Relaxed structures: P42/mnm TiO2(100) on P63/m Si3N4(10-10)

5 cells of TiO2(100) on 3 of Si3N4(10-10), with [001] along [0001]; the film is strained by −0.6% and −1.8% in the plane and +1.4% along its normal. The learned potential PET-MAD placed the film on the substrate, for up to three pairs of terminations. DFT then relaxed up to 6 Å on each side of the interface, with the rest of the substrate held and the rest of the film rigid, and the same atoms of each slab alone.

The interface (72 N, 80 O, 54 Si and 40 Ti atoms), relaxed in r2SCAN+rVV10:
246
Lattice="2.9027 0 0 0 22.7912 0 0 0 51.2" pbc="T T F"
N 2.179 3.792 6.771
N 2.179 11.389 6.771
N 2.179 18.986 6.771
N 2.175 6.566 6.889
N 2.175 14.164 6.889
N 2.175 21.761 6.889
Si 0.724 7.366 6.951
Si 0.724 14.963 6.951
Si 0.724 22.56 6.951
N 0.725 1.39 7.073
N 0.725 8.987 7.073
N 0.725 16.584 7.073
Si 2.177 2.332 7.477
Si 2.177 9.929 7.477
Si 2.177 17.526 7.477
Si 2.178 5.009 7.845
Si 2.178 12.606 7.845
Si 2.178 20.203 7.845
N 0.726 5.274 8.8
N 0.726 12.871 8.8
N 0.726 20.468 8.8
N 2.177 2.349 9.234
N 2.177 9.946 9.234
N 2.177 17.543 9.234
Si 0.726 2.409 10.176
Si 0.726 10.006 10.176
Si 0.726 17.604 10.176
Si 0.724 5.399 10.537
Si 0.724 12.996 10.537
Si 0.724 20.593 10.537
N 2.175 6.233 10.979
N 2.175 13.83 10.979
N 2.175 21.427 10.979
N 0.725 1.015 11.195
N 0.725 3.803 11.201
N 0.725 8.612 11.195
N 0.725 11.4 11.201
N 0.725 16.209 11.195
N 0.725 18.997 11.201
Si 2.177 0.215 11.688
Si 2.177 7.812 11.688
Si 2.177 15.409 11.688
Si 0.726 3.583 12.923
Si 0.726 11.18 12.923
Si 0.726 18.777 12.923
N 2.177 0 13.402
N 2.177 2.776 13.423
N 2.177 7.597 13.402
N 2.177 10.373 13.423
N 2.177 15.194 13.402
N 2.177 17.97 13.423
N 0.726 5.169 13.624
N 0.726 12.766 13.624
N 0.726 20.363 13.624
Si 2.177 6.005 14.073
Si 2.177 13.602 14.073
Si 2.177 21.199 14.073
Si 2.177 1.377 14.446
Si 2.177 8.974 14.446
Si 2.177 16.571 14.446
N 0.726 1.406 15.394
N 0.726 9.003 15.394
N 0.726 16.6 15.394
N 2.177 6.191 15.796
N 2.177 13.788 15.796
N 2.177 21.385 15.796
Si 0.726 6.22 16.745
Si 0.726 13.817 16.745
Si 0.726 21.414 16.745
Si 0.726 1.592 17.117
Si 0.726 9.189 17.117
Si 0.726 16.787 17.117
N 2.177 2.428 17.567
N 2.177 10.025 17.567
N 2.177 17.622 17.567
N 0.726 0 17.788
N 0.726 4.821 17.768
N 0.726 7.597 17.788
N 0.726 12.418 17.768
N 0.726 15.194 17.788
N 0.726 20.015 17.768
Si 2.177 4.014 18.267
Si 2.177 11.611 18.267
Si 2.177 19.208 18.267
Si 0.726 7.382 19.503
Si 0.726 14.979 19.503
Si 0.726 22.576 19.503
N 2.177 3.779 19.933
N 2.177 6.569 19.936
N 2.177 14.161 19.95
N 2.177 11.347 19.998
N 2.177 18.991 19.997
N 2.177 21.758 20.005
N 0.726 1.357 20.243
N 0.726 8.947 20.236
N 0.726 16.55 20.284
Si 2.177 2.226 20.663
Si 2.177 9.749 20.736
Si 2.177 17.415 20.725
Si 2.177 5.169 20.932
Si 2.177 12.766 20.978
Si 2.177 20.369 21.056
N 0.726 5.222 21.826
N 0.726 12.829 21.892
N 0.726 20.395 22.023
N 2.177 2.642 22.331
N 2.177 9.711 22.509
N 2.177 17.707 22.457
Si 0.726 2.72 23.282
Si 0.726 17.756 23.432
Si 0.726 5.5 23.509
Si 0.726 9.939 23.483
Si 0.726 12.91 23.621
N 2.177 6.438 23.774
Si 0.726 20.597 23.766
N 0.726 1.108 23.971
N 2.177 13.804 24.034
N 2.177 21.502 24.126
N 0.726 11.389 24.288
N 0.726 16.236 24.298
N 0.726 4.034 24.38
Si 2.177 0.386 24.455
Si 2.177 15.389 24.624
N 0.726 19.05 24.583
Si 2.177 7.658 24.935
N 0.726 8.635 24.859
O 2.177 0.708 26.115
O 2.177 6.686 26.32
O 2.177 15.165 26.289
O 2.177 10.871 26.507
O 2.177 20.312 26.561
Ti 0.725 19.227 26.669
Ti 0.726 5.589 27.23
Ti 0.726 10.082 27.197
Ti 0.726 0.73 27.46
Ti 0.726 14.507 27.465
O 2.177 4.525 27.741
O 2.177 18.032 27.692
O 2.177 8.867 28.023
O 2.177 13.448 28.053
O 0.726 2.29 28.395
O 2.177 22.744 28.358
O 0.726 15.852 28.623
O 0.726 6.656 28.689
O 0.726 11.225 28.728
O 0.726 20.416 28.775
Ti 2.177 17.055 29.296
Ti 2.177 3.127 29.525
Ti 2.177 7.759 29.506
Ti 2.177 12.174 29.61
Ti 2.176 21.239 29.612
O 0.726 4.097 30.264
O 0.726 17.835 30.255
O 0.726 8.606 30.413
O 0.726 13.126 30.401
O 0.726 22.272 30.556
O 2.177 1.835 30.865
O 2.177 15.426 30.947
O 2.177 6.301 30.975
O 2.178 10.869 30.987
O 2.178 19.982 31.042
Ti 0.727 0.853 31.863
Ti 0.727 5.411 31.863
Ti 0.727 9.969 31.863
Ti 0.727 14.528 31.863
Ti 0.727 19.086 31.863
O 2.177 4.529 32.784
O 2.177 9.087 32.784
O 2.177 13.645 32.784
O 2.177 18.203 32.784
O 2.177 22.762 32.784
O 0.725 2.251 33.264
O 0.725 6.81 33.264
O 0.725 11.368 33.264
O 0.725 15.926 33.264
O 0.725 20.484 33.264
Ti 2.178 3.131 34.186
Ti 2.178 7.69 34.186
Ti 2.178 12.248 34.186
Ti 2.178 16.806 34.186
Ti 2.178 21.364 34.186
O 0.727 4.015 35.108
O 0.727 8.573 35.108
O 0.727 13.131 35.108
O 0.727 17.689 35.108
O 0.727 22.248 35.108
O 2.18 1.731 35.588
O 2.18 6.289 35.588
O 2.18 10.848 35.588
O 2.18 15.406 35.588
O 2.18 19.964 35.588
Ti 0.727 0.853 36.513
Ti 0.727 5.411 36.513
Ti 0.727 9.969 36.513
Ti 0.727 14.528 36.513
Ti 0.727 19.086 36.513
O 2.177 4.529 37.434
O 2.177 9.087 37.434
O 2.177 13.645 37.434
O 2.177 18.203 37.434
O 2.177 22.762 37.434
O 0.725 2.251 37.914
O 0.725 6.81 37.914
O 0.725 11.368 37.914
O 0.725 15.926 37.914
O 0.725 20.484 37.914
Ti 2.178 3.131 38.836
Ti 2.178 7.69 38.836
Ti 2.178 12.248 38.836
Ti 2.178 16.806 38.836
Ti 2.178 21.364 38.836
O 0.727 3.988 39.747
O 0.727 8.546 39.747
O 0.727 13.104 39.747
O 0.727 17.663 39.747
O 0.727 22.221 39.747
O 2.179 1.712 40.279
O 2.179 6.27 40.279
O 2.179 10.828 40.279
O 2.179 15.387 40.279
O 2.179 19.945 40.279
Ti 0.721 0.881 41.185
Ti 0.721 5.44 41.185
Ti 0.721 9.998 41.185
Ti 0.721 14.556 41.185
Ti 0.721 19.114 41.185
O 2.178 4.396 42.045
O 2.178 8.954 42.045
O 2.178 13.513 42.045
O 2.178 18.071 42.045
O 2.178 22.629 42.045
O 0.729 2.01 42.666
O 0.729 6.568 42.666
O 0.729 11.126 42.666
O 0.729 15.684 42.666
O 0.729 20.243 42.666
Ti 2.175 3.208 43.441
Ti 2.175 7.767 43.441
Ti 2.175 12.325 43.441
Ti 2.175 16.883 43.441
Ti 2.175 21.442 43.441
O 0.724 3.717 44.434
O 0.724 8.275 44.434
O 0.724 12.834 44.434
O 0.724 17.392 44.434
O 0.724 21.95 44.434

The strained slab of P42/mnm TiO2(100) alone (80 O and 40 Ti atoms), relaxed in r2SCAN+rVV10:
120
Lattice="2.9027 0 0 0 22.7912 0 0 0 32" pbc="T T F"
O 2.177 1.471 6.917
O 2.177 6.029 6.917
O 2.177 10.588 6.917
O 2.177 15.145 6.917
O 2.177 19.704 6.917
Ti 0.726 0.955 7.906
Ti 0.725 5.514 7.906
Ti 0.726 10.072 7.906
Ti 0.726 14.63 7.906
Ti 0.726 19.189 7.906
O 2.177 4.322 8.686
O 2.177 8.88 8.686
O 2.177 13.439 8.686
O 2.178 17.997 8.686
O 2.177 22.555 8.686
O 0.726 2.141 9.313
O 0.726 6.699 9.313
O 0.726 11.257 9.313
O 0.726 15.816 9.313
O 0.726 20.374 9.313
Ti 2.18 3.184 10.165
Ti 2.177 7.742 10.165
Ti 2.179 12.3 10.165
Ti 2.177 16.858 10.165
Ti 2.176 21.417 10.165
O 0.726 4.033 11.068
O 0.726 8.591 11.068
O 0.726 13.149 11.068
O 0.726 17.707 11.068
O 0.726 22.265 11.068
O 2.177 1.751 11.609
O 2.177 6.309 11.609
O 2.177 10.867 11.609
O 2.177 15.426 11.609
O 2.177 19.984 11.609
Ti 0.727 0.881 12.513
Ti 0.727 5.439 12.513
Ti 0.727 9.998 12.513
Ti 0.727 14.556 12.513
Ti 0.727 19.114 12.513
O 2.177 -0.001 13.434
O 2.177 4.557 13.434
O 2.177 9.115 13.434
O 2.177 13.673 13.434
O 2.177 18.232 13.434
O 0.725 2.28 13.915
O 0.725 6.838 13.915
O 0.725 11.396 13.915
O 0.725 15.954 13.915
O 0.725 20.513 13.915
Ti 2.177 3.16 14.837
Ti 2.177 7.718 14.837
Ti 2.177 12.276 14.837
Ti 2.177 16.835 14.837
Ti 2.177 21.393 14.837
O 0.727 4.043 15.759
O 0.727 8.601 15.759
O 0.727 13.159 15.759
O 0.727 17.718 15.759
O 0.727 22.276 15.759
O 2.18 1.76 16.238
O 2.18 6.318 16.238
O 2.18 10.876 16.238
O 2.18 15.434 16.238
O 2.18 19.992 16.238
Ti 0.727 0.881 17.163
Ti 0.727 5.439 17.163
Ti 0.727 9.998 17.163
Ti 0.727 14.556 17.163
Ti 0.727 19.114 17.163
O 2.177 -0.001 18.084
O 2.177 4.557 18.084
O 2.177 9.115 18.084
O 2.177 13.673 18.084
O 2.177 18.232 18.084
O 0.725 2.28 18.565
O 0.725 6.838 18.565
O 0.725 11.396 18.565
O 0.725 15.954 18.565
O 0.725 20.513 18.565
Ti 2.177 3.16 19.487
Ti 2.177 7.718 19.487
Ti 2.177 12.276 19.487
Ti 2.177 16.835 19.487
Ti 2.177 21.393 19.487
O 0.727 4.016 20.398
O 0.727 8.575 20.398
O 0.727 13.133 20.398
O 0.727 17.691 20.398
O 0.727 22.249 20.398
O 2.178 1.74 20.93
O 2.178 6.298 20.93
O 2.178 10.857 20.93
O 2.178 15.415 20.93
O 2.178 19.973 20.93
Ti 0.721 0.91 21.836
Ti 0.721 5.468 21.836
Ti 0.721 10.026 21.836
Ti 0.721 14.585 21.836
Ti 0.721 19.143 21.836
O 2.178 4.424 22.696
O 2.178 8.983 22.696
O 2.178 13.541 22.696
O 2.178 18.099 22.696
O 2.178 22.657 22.696
O 0.728 2.038 23.316
O 0.728 6.596 23.316
O 0.728 11.155 23.316
O 0.728 15.713 23.316
O 0.728 20.271 23.316
Ti 2.175 3.237 24.092
Ti 2.175 7.795 24.092
Ti 2.175 12.353 24.092
Ti 2.175 16.912 24.092
Ti 2.175 21.47 24.092
O 0.724 3.745 25.084
O 0.724 8.303 25.084
O 0.724 12.862 25.084
O 0.724 17.42 25.084
O 0.724 21.978 25.084
